Relaxed structures from a DFT study of these cases:
- gaseous AlF2Cl
- the reaction Al* + F* + HCl(g) → AlCl* + HF(g) at a top Al atom (originally bonded to 3 F and 3 O) on fluorinated α-Al2O3(0001), with 10.2 F per nm²
- the reaction AlCl* + 2 F* → Al vacancy + AlF2Cl(g) at a top Al atom (originally bonded to 3 F and 3 O) on fluorinated α-Al2O3(0001), with 10.2 F per nm²
- the reaction Al* + 3 F* → Al vacancy + AlF3(g) at a top Al atom (originally bonded to 3 F and 3 O) on fluorinated α-Al2O3(0001), with 10.2 F per nm²
- the reaction Al* + 3 F* + HCl(g) → Al vacancy + AlF2Cl(g) + HF(g) at a top Al atom (originally bonded to 3 F and 3 O) on fluorinated α-Al2O3(0001), with 10.2 F per nm²
- the reaction Al* + F* + SiCl4(g) → AlCl* + SiFCl3(g) at a top Al atom (originally bonded to 3 F and 3 O) on fluorinated α-Al2O3(0001), with 10.2 F per nm²
- the reaction Al* + 3 F* + SiCl4(g) → Al vacancy + AlF2Cl(g) + SiFCl3(g) at a top Al atom (originally bonded to 3 F and 3 O) on fluorinated α-Al2O3(0001), with 10.2 F per nm²
- a top Al atom (originally bonded to 3 F and 3 O) carrying 1 Cl (the surface has 1 F fewer) on fluorinated α-Al2O3(0001), with 10.2 F per nm²

They can include metastable forms and reference structures, such as a clean host or a free molecule. Learned potentials proposed many of the starting structures, and made any amorphous part.

A slab (Al56F28O70), relaxed in r2SCAN+rVV10 with the first 42 atoms held:
154
Lattice="12.5758 0 0 -6.2879 10.891 0 0 0 30" pbc="T T F"
F 8.126 1.446 6.001
F 3.639 3.002 6.001
F -0.848 4.56 6
F 7.23 6.113 6.001
F 2.74 7.672 6
F -1.755 9.225 6
F 6.331 10.783 6
Al 0.031 0.167 7.603
Al 8.114 1.724 7.604
Al 3.624 3.28 7.603
Al -0.867 4.836 7.604
Al 7.217 6.391 7.604
Al 2.726 7.947 7.604
Al -1.766 9.503 7.603
F 8.436 0.029 8.319
F 3.944 1.584 8.319
F -0.547 3.14 8.318
F 7.538 4.697 8.318
F 3.046 6.253 8.318
F -1.445 7.808 8.318
F 6.639 9.364 8.318
O 11.106 0.622 8.385
O 1.325 1.072 8.357
O 6.614 2.178 8.385
O 9.409 2.628 8.357
O 2.123 3.734 8.385
O 4.918 4.184 8.357
O -2.368 5.29 8.385
O 0.427 5.74 8.357
O 5.716 6.846 8.385
O -4.065 7.295 8.357
O 1.225 8.402 8.385
O 4.02 8.852 8.357
O -3.267 9.957 8.384
O -0.472 10.407 8.357
Al 5.508 1.033 9.221
Al 1.017 2.589 9.221
Al 9.102 4.145 9.221
Al 4.61 5.701 9.221
Al 0.118 7.257 9.221
Al -4.372 8.813 9.221
Al 3.712 10.369 9.221
Al 2.662 0.47 9.542
Al 10.747 2.025 9.542
Al 6.255 3.581 9.543
Al 1.764 5.138 9.543
Al -2.727 6.693 9.542
Al 5.357 8.249 9.543
Al 0.866 9.805 9.543
O 4.289 0.11 10.468
O 6.813 0.526 10.488
O 9.61 0.9 10.467
O -0.203 1.666 10.468
O 2.322 2.082 10.487
O 5.118 2.456 10.467
O 7.882 3.222 10.468
O 10.406 3.638 10.487
O 0.627 4.012 10.467
O 3.39 4.778 10.468
O 5.915 5.193 10.488
O 8.712 5.567 10.467
O -1.101 6.333 10.467
O 1.423 6.749 10.488
O 4.22 7.123 10.467
O 6.984 7.889 10.468
O -3.067 8.305 10.487
O -0.271 8.679 10.467
O 2.492 9.445 10.468
O 5.017 9.861 10.488
O -4.762 10.235 10.467
Al 0.015 0.01 11.296
Al 8.099 1.566 11.296
Al 3.608 3.122 11.296
Al -0.884 4.678 11.295
Al 7.201 6.233 11.295
Al 2.709 7.789 11.296
Al -1.782 9.345 11.295
Al 5.375 1.03 11.821
Al 0.884 2.586 11.82
Al 8.969 4.142 11.82
Al 4.477 5.698 11.821
Al -0.015 7.254 11.821
Al -4.506 8.81 11.82
Al 3.579 10.365 11.821
O 11.153 0.515 12.629
O 1.101 0.93 12.649
O 6.662 2.071 12.628
O 9.186 2.485 12.649
O 2.17 3.626 12.628
O 4.695 4.041 12.648
O -2.321 5.182 12.629
O 0.203 5.598 12.649
O 5.763 6.738 12.629
O 8.288 7.153 12.649
O 1.272 8.294 12.628
O 3.797 8.708 12.649
O -3.22 9.85 12.628
O -0.695 10.265 12.649
O 8.356 0.14 12.652
O 3.864 1.696 12.652
O -0.627 3.251 12.651
O 7.458 4.807 12.65
O 2.966 6.363 12.652
O -1.526 7.919 12.651
O 6.559 9.475 12.651
Al 2.727 0.57 13.58
Al 10.812 2.126 13.581
Al 6.321 3.682 13.579
Al 1.829 5.238 13.579
Al -2.663 6.794 13.58
Al 5.422 8.35 13.58
Al 0.931 9.905 13.58
Al 12.458 0.006 13.89
Al 7.967 1.562 13.89
Al 3.476 3.118 13.89
Al -1.016 4.674 13.89
Al 7.069 6.23 13.89
Al 2.577 7.785 13.891
Al -1.914 9.341 13.89
O 6.858 0.421 14.733
O 2.366 1.977 14.733
O 10.452 3.533 14.734
O 5.959 5.09 14.731
O 1.468 6.644 14.733
O -3.023 8.201 14.733
O 5.061 9.757 14.732
F 9.532 1.013 14.806
O -0.423 1.522 14.763
F 5.042 2.57 14.803
O 7.662 3.079 14.76
F 0.551 4.124 14.798
O 3.17 4.634 14.76
F 8.635 5.68 14.8
O -1.322 6.189 14.762
F 4.142 7.238 14.809
O 6.763 7.746 14.761
F -0.348 8.794 14.802
O 2.272 9.302 14.76
F -4.839 10.348 14.801
O -2.22 10.858 14.761
Al 5.359 0.874 15.518
Al 0.867 2.432 15.518
Al 8.952 3.986 15.518
Al 4.461 5.54 15.518
Al -0.031 7.097 15.518
Al -4.522 8.653 15.518
Al 3.562 10.208 15.518
F 5.341 1.148 17.121
F 0.848 2.709 17.12
F 8.936 4.261 17.121
F 4.444 5.809 17.122
F -0.049 7.371 17.121
F -4.54 8.928 17.121
F 3.546 10.481 17.122

A slab (Al56ClF27O70), relaxed in r2SCAN+rVV10 with the first 42 atoms held:
154
Lattice="12.5758 0 0 -6.2879 10.891 0 0 0 30" pbc="T T F"
F 8.126 1.446 6.001
F 3.639 3.002 6.001
F -0.848 4.56 6
F 7.23 6.113 6.001
F 2.74 7.672 6
F -1.755 9.225 6
F 6.331 10.783 6
Al 0.031 0.167 7.603
Al 8.114 1.724 7.604
Al 3.624 3.28 7.603
Al -0.867 4.836 7.604
Al 7.217 6.391 7.604
Al 2.726 7.947 7.604
Al -1.766 9.503 7.603
F 8.436 0.029 8.319
F 3.944 1.584 8.319
F -0.547 3.14 8.318
F 7.538 4.697 8.318
F 3.046 6.253 8.318
F -1.445 7.808 8.318
F 6.639 9.364 8.318
O 11.106 0.622 8.385
O 1.325 1.072 8.357
O 6.614 2.178 8.385
O 9.409 2.628 8.357
O 2.123 3.734 8.385
O 4.918 4.184 8.357
O -2.368 5.29 8.385
O 0.427 5.74 8.357
O 5.716 6.846 8.385
O -4.065 7.295 8.357
O 1.225 8.402 8.385
O 4.02 8.852 8.357
O -3.267 9.957 8.384
O -0.472 10.407 8.357
Al 5.508 1.033 9.221
Al 1.017 2.589 9.221
Al 9.102 4.145 9.221
Al 4.61 5.701 9.221
Al 0.118 7.257 9.221
Al -4.372 8.813 9.221
Al 3.712 10.369 9.221
Al 2.662 0.47 9.542
Al 10.747 2.026 9.542
Al 6.256 3.581 9.543
Al 1.764 5.138 9.543
Al -2.727 6.693 9.542
Al 5.357 8.249 9.543
Al 0.866 9.805 9.543
O 4.289 0.11 10.467
O 6.813 0.526 10.487
O 9.61 0.9 10.467
O -0.203 1.666 10.468
O 2.321 2.082 10.487
O 5.119 2.456 10.466
O 7.882 3.222 10.467
O 10.406 3.638 10.488
O 0.627 4.012 10.467
O 3.39 4.778 10.468
O 5.915 5.193 10.488
O 8.712 5.568 10.467
O -1.101 6.333 10.468
O 1.424 6.749 10.488
O 4.22 7.123 10.467
O 6.984 7.889 10.468
O -3.068 8.305 10.488
O -0.271 8.679 10.467
O 2.492 9.445 10.468
O 5.017 9.861 10.488
O -4.762 10.235 10.467
Al 0.015 0.01 11.296
Al 8.099 1.566 11.295
Al 3.608 3.122 11.295
Al -0.884 4.677 11.296
Al 7.201 6.233 11.296
Al 2.709 7.789 11.296
Al -1.782 9.345 11.295
Al 5.376 1.03 11.821
Al 0.884 2.586 11.821
Al 8.969 4.142 11.821
Al 4.477 5.698 11.821
Al -0.014 7.254 11.821
Al -4.506 8.81 11.821
Al 3.579 10.366 11.821
O 11.153 0.515 12.629
O 1.102 0.93 12.649
O 3.863 1.696 12.648
O 6.663 2.071 12.626
O 9.187 2.486 12.649
O 2.17 3.627 12.628
O 4.695 4.042 12.648
O -2.321 5.183 12.629
O 0.204 5.597 12.649
O 5.763 6.739 12.629
O 8.288 7.153 12.65
O 1.272 8.294 12.629
O 3.797 8.709 12.65
O -3.22 9.85 12.628
O -0.695 10.264 12.647
O 8.356 0.139 12.651
O -0.627 3.251 12.652
O 7.457 4.807 12.652
O 2.966 6.363 12.652
O -1.525 7.919 12.651
O 6.559 9.475 12.652
Al 2.729 0.571 13.579
Al 10.812 2.126 13.58
Al 6.32 3.681 13.58
Al 1.83 5.238 13.58
Al -2.662 6.794 13.58
Al 5.422 8.349 13.581
Al 0.93 9.906 13.579
Al 12.459 0.006 13.89
Al 7.966 1.562 13.889
Al 3.477 3.117 13.889
Al -1.016 4.674 13.89
Al 7.069 6.229 13.89
Al 2.577 7.786 13.89
Al -1.913 9.343 13.889
O 6.854 0.422 14.73
O 2.367 1.977 14.732
O 10.451 3.533 14.734
O 5.96 5.089 14.734
O 1.469 6.645 14.734
O -3.022 8.202 14.734
O 5.061 9.757 14.734
F 9.532 1.014 14.803
O -0.423 1.522 14.762
F 5.045 2.566 14.793
O 7.661 3.078 14.76
F 0.55 4.125 14.804
O 3.17 4.633 14.761
F 8.635 5.681 14.804
O -1.322 6.19 14.762
F 4.143 7.236 14.804
O 6.763 7.746 14.762
F -0.348 8.793 14.803
O 2.27 9.302 14.761
F -4.839 10.349 14.804
O -2.216 10.861 14.757
Al 5.36 0.867 15.537
Al 0.869 2.429 15.517
Al 8.951 3.985 15.517
Al 4.461 5.539 15.518
Al -0.031 7.098 15.517
Al -4.522 8.654 15.517
Al 3.561 10.21 15.517
F 0.855 2.699 17.121
F 8.932 4.253 17.122
F 4.444 5.806 17.123
F -0.048 7.371 17.121
F -4.538 8.927 17.121
F 3.542 10.483 17.121
Cl 5.344 1.172 17.573

A slab (Al56ClF27O70), relaxed in r2SCAN+rVV10 with the first 42 atoms held:
154
Lattice="12.5758 0 0 -6.2879 10.891 0 0 0 30" pbc="T T F"
F 8.126 1.446 6.001
F 3.639 3.002 6.001
F -0.848 4.56 6
F 7.23 6.113 6.001
F 2.74 7.672 6
F -1.755 9.225 6
F 6.331 10.783 6
Al 0.031 0.167 7.603
Al 8.114 1.724 7.604
Al 3.624 3.28 7.603
Al -0.867 4.836 7.604
Al 7.217 6.391 7.604
Al 2.726 7.947 7.604
Al -1.766 9.503 7.603
F 8.436 0.029 8.319
F 3.944 1.584 8.319
F -0.547 3.14 8.318
F 7.538 4.697 8.318
F 3.046 6.253 8.318
F -1.445 7.808 8.318
F 6.639 9.364 8.318
O 11.106 0.622 8.385
O 1.325 1.072 8.357
O 6.614 2.178 8.385
O 9.409 2.628 8.357
O 2.123 3.734 8.385
O 4.918 4.184 8.357
O -2.368 5.29 8.385
O 0.427 5.74 8.357
O 5.716 6.846 8.385
O -4.065 7.295 8.357
O 1.225 8.402 8.385
O 4.02 8.852 8.357
O -3.267 9.957 8.384
O -0.472 10.407 8.357
Al 5.508 1.033 9.221
Al 1.017 2.589 9.221
Al 9.102 4.145 9.221
Al 4.61 5.701 9.221
Al 0.118 7.257 9.221
Al -4.372 8.813 9.221
Al 3.712 10.369 9.221
Al 2.673 0.477 9.539
Al 10.748 2.034 9.533
Al 6.251 3.583 9.549
Al -2.727 6.692 9.542
Al 5.359 8.243 9.536
Al 0.866 9.806 9.54
Al 1.764 5.134 9.551
O 4.299 0.108 10.474
O 6.815 0.522 10.494
O 9.611 0.902 10.463
O -0.202 1.673 10.457
O 2.326 2.084 10.492
O 5.125 2.452 10.482
O 7.878 3.228 10.459
O 10.414 3.644 10.484
O 0.625 4.012 10.483
O 3.385 4.778 10.468
O 5.915 5.197 10.476
O 8.715 5.572 10.475
O -1.108 6.338 10.472
O 1.418 6.752 10.487
O 4.22 7.123 10.467
O 6.989 7.889 10.459
O -3.062 8.309 10.485
O -0.267 8.686 10.478
O 2.494 9.437 10.464
O 5.02 9.855 10.473
O -4.75 10.24 10.461
Al 0.024 0.015 11.246
Al 8.089 1.577 11.29
Al 3.61 3.128 11.331
Al -0.892 4.687 11.32
Al 7.187 6.228 11.305
Al 2.711 7.769 11.296
Al -1.779 9.349 11.29
Al 0.902 2.611 11.83
Al 8.947 4.183 11.821
Al 4.468 5.688 11.83
Al -0.013 7.242 11.827
Al -4.482 8.793 11.806
Al 3.579 10.344 11.783
Al 5.389 1.053 11.853
O 8.385 0.139 12.638
O 11.185 0.487 12.57
O 1.085 0.955 12.646
O 9.189 2.53 12.602
O 4.701 4.057 12.631
O 0.2 5.601 12.64
O 5.772 6.735 12.618
O 8.306 7.157 12.633
O 1.278 8.3 12.632
O 3.797 8.705 12.642
O 6.58 9.459 12.611
O -3.201 9.854 12.621
O 3.87 1.676 12.666
O 6.703 2.052 12.666
O -0.634 3.224 12.678
O 2.191 3.602 12.663
O 7.438 4.805 12.654
O -2.304 5.14 12.679
O 2.955 6.357 12.664
O -1.518 7.918 12.666
O -0.679 10.287 12.708
Al 10.754 2.07 13.399
Al 2.702 0.559 13.54
Al 5.443 8.31 13.545
Al 0.961 9.898 13.527
Al -2.671 6.78 13.629
Al 6.296 3.674 13.672
Al 1.807 5.198 13.66
Al 6.204 10.817 13.814
Al 8.054 1.628 13.906
Al -0.959 4.66 13.949
Al 7.116 6.241 13.9
Al 2.596 7.771 13.89
Al -1.882 9.322 13.881
Al 3.547 3.123 13.951
F 7.014 0.4 14.706
O 9.646 1.126 14.717
F 5.103 2.739 14.733
F 8.706 5.7 14.696
O 6.799 7.79 14.729
O -3.023 8.255 14.746
O 5.073 9.716 14.669
F -2.264 10.809 14.724
O -0.468 1.451 14.822
O 2.486 1.952 14.796
O 7.716 3.119 14.798
F 0.584 4.257 14.754
O 3.198 4.662 14.781
O 6.001 5.153 14.765
O -1.313 6.205 14.785
O 1.481 6.688 14.754
F 4.162 7.252 14.803
F -0.333 8.843 14.824
O 2.279 9.312 14.785
O 10.541 3.485 14.935
O -4.881 10.576 14.908
Al 3.588 10.321 15.284
Al 4.489 5.557 15.526
Al -0.021 7.121 15.518
Al -4.546 8.812 15.471
Al 1.137 1.373 15.641
Al 8.905 3.984 15.755
Al 10.781 1.915 16.037
F 10.448 0.204 16.777
F 9.512 2.64 16.967
F 8.586 4.976 17.032
F 4.42 5.846 17.134
F -0.02 7.38 17.132
F -4.574 9.031 17.104
Cl 0.185 2.091 17.475

A slab (Al56ClF27O70), relaxed in r2SCAN+rVV10 with the first 42 atoms held:
154
Lattice="12.5758 0 0 -6.2879 10.891 0 0 0 30" pbc="T T F"
F 8.126 1.446 6.001
F 3.639 3.002 6.001
F -0.848 4.56 6
F 7.23 6.113 6.001
F 2.74 7.672 6
F -1.755 9.225 6
F 6.331 10.783 6
Al 0.031 0.167 7.603
Al 8.114 1.724 7.604
Al 3.624 3.28 7.603
Al -0.867 4.836 7.604
Al 7.217 6.391 7.604
Al 2.726 7.947 7.604
Al -1.766 9.503 7.603
F 8.436 0.029 8.319
F 3.944 1.584 8.319
F -0.547 3.14 8.318
F 7.538 4.697 8.318
F 3.046 6.253 8.318
F -1.445 7.808 8.318
F 6.639 9.364 8.318
O 11.106 0.622 8.385
O 1.325 1.072 8.357
O 6.614 2.178 8.385
O 9.409 2.628 8.357
O 2.123 3.734 8.385
O 4.918 4.184 8.357
O -2.368 5.29 8.385
O 0.427 5.74 8.357
O 5.716 6.846 8.385
O -4.065 7.295 8.357
O 1.225 8.402 8.385
O 4.02 8.852 8.357
O -3.267 9.957 8.384
O -0.472 10.407 8.357
Al 5.508 1.033 9.221
Al 1.017 2.589 9.221
Al 9.102 4.145 9.221
Al 4.61 5.701 9.221
Al 0.118 7.257 9.221
Al -4.372 8.813 9.221
Al 3.712 10.369 9.221
Al 2.668 0.476 9.544
Al 10.752 2.03 9.535
Al 6.244 3.581 9.548
Al 1.77 5.135 9.546
Al -2.728 6.694 9.539
Al 5.359 8.246 9.541
Al 0.869 9.807 9.537
O 4.297 0.106 10.471
O 6.817 0.517 10.483
O 9.612 0.905 10.467
O -0.206 1.67 10.459
O 2.323 2.083 10.49
O 5.118 2.45 10.479
O 7.874 3.234 10.457
O 10.409 3.65 10.485
O 0.629 4.013 10.471
O 3.386 4.781 10.465
O 5.919 5.195 10.48
O 8.712 5.573 10.48
O -1.109 6.336 10.466
O 1.422 6.756 10.487
O 4.223 7.125 10.468
O 6.992 7.885 10.47
O -3.064 8.301 10.489
O -0.265 8.685 10.473
O 2.498 9.44 10.467
O 5.019 9.861 10.482
O -4.752 10.235 10.464
Al 0.028 0.015 11.28
Al 8.079 1.575 11.274
Al 3.603 3.125 11.341
Al -0.877 4.683 11.291
Al 7.183 6.229 11.306
Al 2.717 7.776 11.303
Al -1.781 9.35 11.286
Al 0.906 2.599 11.833
Al 8.945 4.18 11.809
Al 4.462 5.689 11.828
Al 0.007 7.252 11.809
Al -4.487 8.798 11.821
Al 3.59 10.35 11.793
Al 5.363 1.045 11.854
O 8.383 0.138 12.64
O 11.183 0.494 12.609
O 1.071 0.951 12.643
O 6.687 2.041 12.639
O 9.178 2.53 12.593
O 4.695 4.056 12.62
O 0.196 5.609 12.618
O 5.77 6.732 12.617
O -1.493 7.926 12.644
O 1.289 8.303 12.633
O 3.803 8.708 12.65
O 6.57 9.463 12.618
O -3.191 9.845 12.613
O 3.849 1.666 12.67
O -0.631 3.225 12.656
O 2.188 3.61 12.65
O 7.456 4.803 12.693
O -2.331 5.152 12.694
O 2.958 6.364 12.666
O 8.315 7.132 12.666
O -0.674 10.284 12.701
Al 10.75 2.078 13.403
Al 0.961 9.887 13.534
Al 2.665 0.543 13.585
Al 6.24 3.653 13.638
Al -2.621 6.815 13.571
Al 5.445 8.329 13.559
Al 1.818 5.205 13.654
Al 8.038 1.586 13.869
Al -0.92 4.674 13.898
Al 7.074 6.233 13.902
Al 2.608 7.789 13.906
Al -1.877 9.337 13.878
Al 6.23 10.839 13.885
Al 3.492 3.085 13.975
F 6.997 0.392 14.7
O 9.638 1.18 14.74
F 5.073 2.725 14.72
F 0.593 4.286 14.722
O 1.478 6.701 14.749
O 6.794 7.773 14.721
O -2.999 8.223 14.715
O 5.066 9.722 14.702
F -2.244 10.809 14.728
O 2.424 1.934 14.786
O 7.641 3.073 14.75
O 10.559 3.471 14.798
O 3.187 4.654 14.774
O 5.983 5.129 14.766
O -1.326 6.191 14.77
F 4.157 7.24 14.82
F -0.323 8.834 14.813
O 2.299 9.341 14.79
O -4.826 10.494 14.849
O -0.408 1.392 14.981
F 8.635 5.601 15.03
Al 3.597 10.377 15.321
Al 8.948 3.917 15.423
Al 4.471 5.538 15.53
Al -0.03 7.108 15.516
Al -4.524 8.786 15.46
Al 1.241 1.284 15.878
Al 10.829 2.013 16.109
F 10.36 0.324 16.831
F 9.373 3.008 16.857
F 4.456 5.785 17.146
F -0.065 7.355 17.129
F -4.515 8.641 17.093
F 1.724 0.703 17.335
Cl -0.255 2.814 17.45

A slab (Al56ClF27O70), relaxed in r2SCAN+rVV10 with the first 42 atoms held:
154
Lattice="12.5758 0 0 -6.2879 10.891 0 0 0 30" pbc="T T F"
F 8.126 1.446 6.001
F 3.639 3.002 6.001
F -0.848 4.56 6
F 7.23 6.113 6.001
F 2.74 7.672 6
F -1.755 9.225 6
F 6.331 10.783 6
Al 0.031 0.167 7.603
Al 8.114 1.724 7.604
Al 3.624 3.28 7.603
Al -0.867 4.836 7.604
Al 7.217 6.391 7.604
Al 2.726 7.947 7.604
Al -1.766 9.503 7.603
F 8.436 0.029 8.319
F 3.944 1.584 8.319
F -0.547 3.14 8.318
F 7.538 4.697 8.318
F 3.046 6.253 8.318
F -1.445 7.808 8.318
F 6.639 9.364 8.318
O 11.106 0.622 8.385
O 1.325 1.072 8.357
O 6.614 2.178 8.385
O 9.409 2.628 8.357
O 2.123 3.734 8.385
O 4.918 4.184 8.357
O -2.368 5.29 8.385
O 0.427 5.74 8.357
O 5.716 6.846 8.385
O -4.065 7.295 8.357
O 1.225 8.402 8.385
O 4.02 8.852 8.357
O -3.267 9.957 8.384
O -0.472 10.407 8.357
Al 5.508 1.033 9.221
Al 1.017 2.589 9.221
Al 9.102 4.145 9.221
Al 4.61 5.701 9.221
Al 0.118 7.257 9.221
Al -4.372 8.813 9.221
Al 3.712 10.369 9.221
Al 2.668 0.476 9.543
Al 10.75 2.029 9.537
Al 6.246 3.581 9.548
Al 1.769 5.135 9.546
Al -2.728 6.693 9.539
Al 5.358 8.246 9.541
Al 0.869 9.807 9.537
O 4.298 0.106 10.47
O 6.817 0.517 10.486
O 9.612 0.905 10.47
O -0.206 1.671 10.459
O 2.323 2.083 10.49
O 5.12 2.451 10.478
O 7.876 3.232 10.462
O 10.408 3.648 10.487
O 0.629 4.012 10.471
O 3.386 4.78 10.464
O 5.919 5.195 10.48
O 8.712 5.572 10.479
O -1.109 6.336 10.466
O 1.422 6.754 10.484
O 4.222 7.124 10.467
O 6.991 7.886 10.47
O -3.065 8.302 10.489
O -0.267 8.685 10.47
O 2.497 9.441 10.466
O 5.02 9.862 10.484
O -4.753 10.236 10.465
Al 0.028 0.017 11.28
Al 8.081 1.574 11.286
Al 3.604 3.124 11.336
Al -0.88 4.682 11.293
Al 7.184 6.228 11.305
Al 2.715 7.777 11.299
Al -1.781 9.35 11.284
Al 0.903 2.602 11.833
Al 8.948 4.176 11.812
Al 4.46 5.689 11.827
Al 0.003 7.249 11.807
Al -4.491 8.799 11.819
Al 3.59 10.351 11.796
Al 5.372 1.046 11.851
O 8.388 0.139 12.65
O 11.181 0.5 12.613
O 1.071 0.953 12.645
O 6.693 2.039 12.644
O 9.183 2.524 12.607
O 4.696 4.056 12.619
O 0.195 5.608 12.619
O 5.768 6.735 12.617
O -1.498 7.927 12.642
O 1.284 8.299 12.623
O 3.8 8.705 12.642
O 6.571 9.467 12.623
O -3.194 9.847 12.613
O 3.855 1.668 12.66
O -0.632 3.227 12.658
O 2.188 3.609 12.651
O 7.457 4.805 12.691
O -2.331 5.157 12.689
O 2.955 6.36 12.664
O 8.311 7.136 12.664
O -0.676 10.284 12.699
Al 10.756 2.079 13.43
Al 0.959 9.884 13.531
Al 2.674 0.548 13.563
Al 6.247 3.652 13.637
Al -2.626 6.816 13.57
Al 5.436 8.332 13.558
Al 1.815 5.2 13.657
Al 8.048 1.583 13.89
Al -0.922 4.679 13.897
Al 7.07 6.239 13.898
Al 2.599 7.78 13.896
Al -1.877 9.335 13.876
Al 6.211 10.845 13.884
Al 3.504 3.092 13.966
F 6.995 0.389 14.701
F 5.078 2.725 14.717
F 0.587 4.28 14.728
O 1.473 6.694 14.746
O 6.788 7.778 14.725
O -3.008 8.228 14.714
O 5.051 9.728 14.69
F -2.25 10.808 14.724
O 9.647 1.176 14.799
O 2.445 1.931 14.775
O 7.642 3.08 14.752
O 10.54 3.488 14.783
O 3.189 4.654 14.774
O 5.984 5.132 14.764
O -1.329 6.196 14.767
F 4.154 7.243 14.813
F -0.331 8.833 14.809
O 2.28 9.326 14.768
O -4.837 10.512 14.866
O -0.413 1.426 14.976
F 8.627 5.63 15.012
Al 3.57 10.346 15.34
Al 8.934 3.95 15.42
Al 4.472 5.541 15.53
Al -0.031 7.109 15.517
Al -4.532 8.792 15.455
Al 1.229 1.28 15.808
Al 10.852 2.121 16.138
F 9.368 3.131 16.878
F -0.59 2.84 17.12
F 4.466 5.804 17.143
F -0.07 7.378 17.126
F -4.514 8.752 17.094
Cl 10.309 0.163 17.377
F 1.397 1.01 17.405

A slab (Al56ClF27O70), relaxed in r2SCAN+rVV10 with the first 42 atoms held:
154
Lattice="12.5758 0 0 -6.2879 10.891 0 0 0 30" pbc="T T F"
F 8.126 1.446 6.001
F 3.639 3.002 6.001
F -0.848 4.56 6
F 7.23 6.113 6.001
F 2.74 7.672 6
F -1.755 9.225 6
F 6.331 10.783 6
Al 0.031 0.167 7.603
Al 8.114 1.724 7.604
Al 3.624 3.28 7.603
Al -0.867 4.836 7.604
Al 7.217 6.391 7.604
Al 2.726 7.947 7.604
Al -1.766 9.503 7.603
F 8.436 0.029 8.319
F 3.944 1.584 8.319
F -0.547 3.14 8.318
F 7.538 4.697 8.318
F 3.046 6.253 8.318
F -1.445 7.808 8.318
F 6.639 9.364 8.318
O 11.106 0.622 8.385
O 1.325 1.072 8.357
O 6.614 2.178 8.385
O 9.409 2.628 8.357
O 2.123 3.734 8.385
O 4.918 4.184 8.357
O -2.368 5.29 8.385
O 0.427 5.74 8.357
O 5.716 6.846 8.385
O -4.065 7.295 8.357
O 1.225 8.402 8.385
O 4.02 8.852 8.357
O -3.267 9.957 8.384
O -0.472 10.407 8.357
Al 5.508 1.033 9.221
Al 1.017 2.589 9.221
Al 9.102 4.145 9.221
Al 4.61 5.701 9.221
Al 0.118 7.257 9.221
Al -4.372 8.813 9.221
Al 3.712 10.369 9.221
Al 2.668 0.476 9.544
Al 10.752 2.03 9.535
Al 6.244 3.581 9.548
Al 1.77 5.134 9.546
Al -2.728 6.694 9.539
Al 5.359 8.247 9.541
Al 0.868 9.807 9.537
O 4.297 0.106 10.472
O 6.816 0.517 10.483
O 9.612 0.905 10.468
O -0.206 1.67 10.459
O 2.323 2.083 10.491
O 5.117 2.45 10.479
O 7.874 3.234 10.457
O 10.41 3.649 10.485
O 0.63 4.012 10.471
O 3.386 4.781 10.465
O 5.919 5.194 10.479
O 8.712 5.573 10.479
O -1.109 6.336 10.466
O 1.422 6.756 10.487
O 4.223 7.124 10.468
O 6.992 7.885 10.47
O -3.064 8.301 10.489
O -0.265 8.685 10.473
O 2.498 9.44 10.466
O 5.019 9.862 10.482
O -4.752 10.235 10.464
Al 0.028 0.015 11.281
Al 8.078 1.575 11.274
Al 3.603 3.125 11.342
Al -0.877 4.683 11.291
Al 7.183 6.229 11.306
Al 2.717 7.776 11.302
Al -1.781 9.35 11.287
Al 0.907 2.598 11.834
Al 8.946 4.18 11.809
Al 4.462 5.689 11.827
Al 0.007 7.251 11.809
Al -4.487 8.798 11.821
Al 3.59 10.35 11.793
Al 5.362 1.045 11.854
O 8.382 0.138 12.64
O 11.183 0.492 12.61
O 1.071 0.951 12.644
O 6.687 2.041 12.639
O 9.178 2.529 12.593
O 4.695 4.057 12.62
O 0.197 5.609 12.618
O 5.771 6.731 12.616
O -1.493 7.926 12.645
O 1.288 8.303 12.632
O 3.803 8.709 12.648
O 6.569 9.462 12.619
O -3.191 9.845 12.614
O 3.849 1.667 12.67
O -0.63 3.224 12.656
O 2.189 3.611 12.651
O 7.456 4.802 12.692
O -2.33 5.152 12.694
O 2.957 6.364 12.664
O 8.317 7.131 12.665
O -0.675 10.284 12.701
Al 10.75 2.077 13.404
Al 0.96 9.888 13.534
Al 2.664 0.543 13.586
Al 6.241 3.652 13.638
Al -2.62 6.814 13.572
Al 5.445 8.328 13.559
Al 1.819 5.206 13.654
Al 8.038 1.585 13.869
Al -0.919 4.673 13.897
Al 7.076 6.232 13.901
Al 2.607 7.79 13.903
Al -1.878 9.337 13.879
Al 6.228 10.837 13.887
Al 3.493 3.086 13.977
F 6.996 0.392 14.7
O 9.638 1.179 14.74
F 5.074 2.725 14.721
O 7.641 3.073 14.75
F 0.594 4.286 14.721
O 1.479 6.701 14.748
O 6.794 7.772 14.719
O -3 8.223 14.718
O 5.066 9.717 14.707
F -2.245 10.809 14.728
O 2.423 1.935 14.786
O 10.56 3.47 14.798
O 3.191 4.657 14.777
O 5.985 5.129 14.766
O -1.323 6.19 14.767
F 4.158 7.244 14.809
F -0.324 8.834 14.814
O 2.298 9.342 14.789
O -4.826 10.494 14.85
O -0.408 1.39 14.983
F 8.638 5.6 15.029
Al 3.597 10.375 15.321
Al 8.949 3.916 15.423
Al 4.475 5.548 15.526
Al -0.03 7.108 15.515
Al -4.526 8.786 15.461
Al 1.242 1.285 15.879
Al 10.828 2.012 16.11
F 10.357 0.324 16.832
F 9.373 3.008 16.857
F 4.468 5.846 17.134
F -0.068 7.351 17.129
F -4.534 8.651 17.095
F 1.733 0.71 17.335
Cl -0.256 2.812 17.451
